Relaxed crystal structures

Pb9TiO11 (P4), relaxed in HSE06+D3:
{"group": "P4", "cell": {"a": 8.891, "c": 4.678}, "sites": [["Pb", "1a", 0, 0, 0], ["Pb", "4d", 0.1034, 0.3024, 0.5108], ["Pb", "4d", 0.1947, 0.6035, 0.0198], ["Ti", "1b", 0.5, 0.5, 0.7852], ["O", "1b", 0.5, 0.5, 0.1523], ["O", "2c", 0, 0.5, 0.7613], ["O", "4d", 0.1022, 0.8012, 0.754], ["O", "4d", 0.3025, 0.4031, 0.7544]]}

Pb18ZrTiO22 (I4), relaxed in HSE06+D3:
{"group": "I4", "cell": {"a": 12.483, "c": 9.565}, "sites": [["Pb", "4b", 0, 0.5, 0], ["Pb", "8c", 0.0949, 0.1942, 0.495], ["Pb", "8c", 0.0983, 0.2022, 0.9908], ["Pb", "8c", 0.1029, 0.7, 0.7437], ["Pb", "8c", 0.1051, 0.6984, 0.2403], ["Zr", "2a", 0, 0, 0.1915], ["Ti", "2a", 0, 0, 0.6948], ["O", "2a", 0, 0, 0.3881], ["O", "2a", 0, 0, 0.8732], ["O", "8c", 0.0449, 0.3467, 0.6205], ["O", "8c", 0.0451, 0.3489, 0.1224], ["O", "8c", 0.0497, 0.8578, 0.633], ["O", "8c", 0.0536, 0.8515, 0.1214], ["O", "8c", 0.2469, 0.7502, 0.6138]]}

Pb9TiO11 (P4), relaxed in HSE06+D3:
{"group": "P4", "cell": {"a": 8.776, "c": 4.804}, "sites": [["Pb", "1a", 0, 0, 0], ["Pb", "4d", 0.0964, 0.3055, 0.5187], ["Pb", "4d", 0.2069, 0.6025, 0.0173], ["Ti", "1b", 0.5, 0.5, 0.6225], ["O", "1b", 0.5, 0.5, 0.2683], ["O", "2c", 0, 0.5, 0.78], ["O", "4d", 0.1087, 0.8028, 0.7577], ["O", "4d", 0.3066, 0.4097, 0.7485]]}

Pb18MnTiO22 (I4), relaxed in HSE06+D3:
{"group": "I4", "cell": {"a": 12.488, "c": 9.485}, "sites": [["Pb", "4b", 0, 0.5, 0], ["Pb", "8c", 0.09, 0.1896, 0.0006], ["Pb", "8c", 0.1034, 0.6961, 0.249], ["Pb", "8c", 0.1026, 0.7084, 0.7323], ["Pb", "8c", 0.1051, 0.2127, 0.476], ["Mn", "2a", 0, 0, 0.1657], ["Ti", "2a", 0, 0, 0.5622], ["O", "2a", 0, 0, 0.3782], ["O", "2a", 0, 0, 0.9745], ["O", "8c", 0.0451, 0.3466, 0.6177], ["O", "8c", 0.0447, 0.3487, 0.1255], ["O", "8c", 0.0512, 0.8569, 0.151], ["O", "8c", 0.0536, 0.8567, 0.595], ["O", "8c", 0.2449, 0.7494, 0.1111]]}

Pb18PdTiO22 (I4), relaxed in HSE06+D3:
{"group": "I4", "cell": {"a": 12.518, "c": 9.483}, "sites": [["Pb", "4b", 0, 0.5, 0], ["Pb", "8c", 0.0918, 0.1924, 0.4965], ["Pb", "8c", 0.1024, 0.7072, 0.234], ["Pb", "8c", 0.1032, 0.6953, 0.7485], ["Pb", "8c", 0.1047, 0.2111, 0.9789], ["Pd", "2a", 0, 0, 0.6645], ["Ti", "2a", 0, 0, 0.0694], ["O", "2a", 0, 0, 0.4626], ["O", "2a", 0, 0, 0.8862], ["O", "8c", 0.0453, 0.3495, 0.6251], ["O", "8c", 0.0456, 0.3468, 0.118], ["O", "8c", 0.0527, 0.8521, 0.6423], ["O", "8c", 0.0527, 0.8562, 0.1004], ["O", "8c", 0.2463, 0.7491, 0.6127]]}

Pb18TiSiO22 (I4), relaxed in HSE06+D3:
{"group": "I4", "cell": {"a": 12.414, "c": 9.584}, "sites": [["Pb", "4b", 0, 0.5, 0], ["Pb", "8c", 0.0877, 0.1903, 0.0047], ["Pb", "8c", 0.1013, 0.7089, 0.7316], ["Pb", "8c", 0.1027, 0.2067, 0.471], ["Pb", "8c", 0.1097, 0.692, 0.2473], ["Ti", "2a", 0, 0, 0.1817], ["Si", "2a", 0, 0, 0.5601], ["O", "2a", 0, 0, 0.3838], ["O", "2a", 0, 0, 0.9833], ["O", "8c", 0.043, 0.3418, 0.6106], ["O", "8c", 0.0426, 0.3519, 0.1311], ["O", "8c", 0.0467, 0.8693, 0.5894], ["O", "8c", 0.0565, 0.8519, 0.1563], ["O", "8c", 0.2475, 0.752, 0.6076]]}

Pb18TiSiO22 (I4), no spin, relaxed in HSE06+D3:
{"group": "I4", "cell": {"a": 12.445, "c": 9.473}, "sites": [["Pb", "4b", 0, 0.5, 0], ["Pb", "8c", 0.0865, 0.1854, 0.0006], ["Pb", "8c", 0.1035, 0.6977, 0.2498], ["Pb", "8c", 0.1039, 0.7102, 0.7283], ["Pb", "8c", 0.1061, 0.2167, 0.471], ["Si", "2a", 0, 0, 0.1705], ["Ti", "2a", 0, 0, 0.546], ["O", "2a", 0, 0, 0.3583], ["O", "2a", 0, 0, 0.9817], ["O", "8c", 0.0441, 0.3459, 0.6173], ["O", "8c", 0.0436, 0.3478, 0.1259], ["O", "8c", 0.0501, 0.8632, 0.158], ["O", "8c", 0.0552, 0.8583, 0.5839], ["O", "8c", 0.2422, 0.7497, 0.107]]}

Pb18TiSnO22 (I4), relaxed in HSE06+D3:
{"group": "I4", "cell": {"a": 12.438, "c": 9.622}, "sites": [["Pb", "4b", 0, 0.5, 0], ["Pb", "8c", 0.0932, 0.1936, 0.4929], ["Pb", "8c", 0.0968, 0.2002, 0.9906], ["Pb", "8c", 0.105, 0.7, 0.742], ["Pb", "8c", 0.1062, 0.6977, 0.2401], ["Ti", "2a", 0, 0, 0.6928], ["Sn", "2a", 0, 0, 0.1961], ["O", "2a", 0, 0, 0.396], ["O", "2a", 0, 0, 0.8696], ["O", "8c", 0.0435, 0.3473, 0.1209], ["O", "8c", 0.0433, 0.3467, 0.6209], ["O", "8c", 0.0515, 0.8577, 0.632], ["O", "8c", 0.0529, 0.8552, 0.1236], ["O", "8c", 0.2489, 0.7501, 0.6107]]}

Pb18TiSnO22 (I4), no spin, relaxed in HSE06+D3:
{"group": "I4", "cell": {"a": 12.566, "c": 9.462}, "sites": [["Pb", "4b", 0, 0.5, 0], ["Pb", "8c", 0.0909, 0.1905, 0.4964], ["Pb", "8c", 0.1028, 0.7044, 0.2356], ["Pb", "8c", 0.1039, 0.6931, 0.7499], ["Pb", "8c", 0.1056, 0.2097, 0.9831], ["Sn", "2a", 0, 0, 0.6799], ["Ti", "2a", 0, 0, 0.0838], ["O", "2a", 0, 0, 0.4606], ["O", "2a", 0, 0, 0.8934], ["O", "8c", 0.0449, 0.3512, 0.6263], ["O", "8c", 0.0454, 0.3458, 0.117], ["O", "8c", 0.0536, 0.8479, 0.6469], ["O", "8c", 0.0514, 0.8573, 0.1076], ["O", "8c", 0.2483, 0.7491, 0.6146]]}

Pb18TiGeO22 (I4), relaxed in HSE06+D3:
{"group": "I4", "cell": {"a": 12.478, "c": 9.53}, "sites": [["Pb", "4b", 0, 0.5, 0], ["Pb", "8c", 0.0884, 0.1887, 0.0021], ["Pb", "8c", 0.1026, 0.7054, 0.7335], ["Pb", "8c", 0.1041, 0.2091, 0.4756], ["Pb", "8c", 0.107, 0.6939, 0.2484], ["Ti", "2a", 0, 0, 0.1805], ["Ge", "2a", 0, 0, 0.5712], ["O", "2a", 0, 0, 0.3809], ["O", "2a", 0, 0, 0.9786], ["O", "8c", 0.0433, 0.3507, 0.1284], ["O", "8c", 0.0439, 0.3442, 0.6141], ["O", "8c", 0.0497, 0.8621, 0.5959], ["O", "8c", 0.0545, 0.8521, 0.1534], ["O", "8c", 0.2489, 0.25, 0.6104]]}
